Relaxed surfaces of GaBiF8 (P-1)

Miller indices refer to the conventional cell with roughly a = 5.1 Å, b = 5.1 Å, c = 11.4 Å, alpha = 79.7°, beta = 88.3°, gamma = 91.0°. A slab's termination, or an adsorbate's site, needn't be the most stable one. Unless it was free, the lattice is the bulk crystal's, which may come from another functional.

A (001) slab (2 Bi, 16 F and 2 Ga atoms), relaxed in r2SCAN+rVV10:
20
Lattice="5.0981 0 0 -0.0944 5.1512 0 0 0 23.8186" pbc="T T F"
F 2.944 0.074 7.23
F 4.65 2.546 7.223
Bi 3.803 1.309 8.487
F 0.3 0.197 8.783
F 2.22 2.433 8.797
F 3.035 0.109 10.083
F 4.593 2.492 10.083
F 0.921 4.217 11.488
F 1.511 1.647 11.644
Ga 2.539 0.094 11.909
Ga 5.041 2.67 11.909
F 3.472 3.692 12.174
F 4.062 1.122 12.33
F 2.042 0.079 13.735
F 0.39 2.847 13.736
F 2.763 2.906 15.021
F 4.683 5.142 15.036
Bi 1.18 4.03 15.332
F 2.134 0.114 16.589
F 0.333 2.793 16.596

A (001) slab (4 Bi, 32 F and 4 Ga atoms), relaxed in r2SCAN+rVV10 with the first 26 atoms held:
40
Lattice="5.0981 0 0 -0.0944 5.1512 0 0 0 34.7004" pbc="T T F"
F 0.93 4.209 11.478
F 1.505 1.644 11.701
Ga 2.539 0.094 11.909
Ga 5.041 2.67 11.909
F 3.478 3.695 12.118
F 4.053 1.13 12.34
F 2.07 0.016 13.749
F 0.351 2.899 13.748
F 2.706 2.854 15.031
F 4.836 0.03 15.07
Bi 1.179 4.019 15.354
F 2.201 0.058 16.589
F 0.27 2.808 16.583
F 4.75 0.049 18.117
F 2.819 2.799 18.112
Bi 3.746 3.99 19.346
F 0.183 2.828 19.631
F 2.314 0.004 19.669
F 2.95 2.841 20.952
F 4.574 5.11 20.953
F 0.967 1.727 22.36
F 1.448 4.314 22.583
Ga 5.077 0.188 22.791
Ga 2.481 2.764 22.791
F 3.515 1.213 22.999
F 3.995 3.8 23.222
F 2.926 0.091 7.22
F 4.649 2.552 7.217
Bi 3.801 1.313 8.478
F 0.286 0.182 8.763
F 2.231 2.454 8.801
F 3.018 0.133 10.078
F 4.623 2.468 10.076
F 0.397 0.389 24.625
F 2.001 2.725 24.622
F 2.789 0.404 25.899
F 4.734 2.675 25.937
Bi 1.219 1.544 26.222
F 0.371 0.306 27.483
F 2.094 2.767 27.481
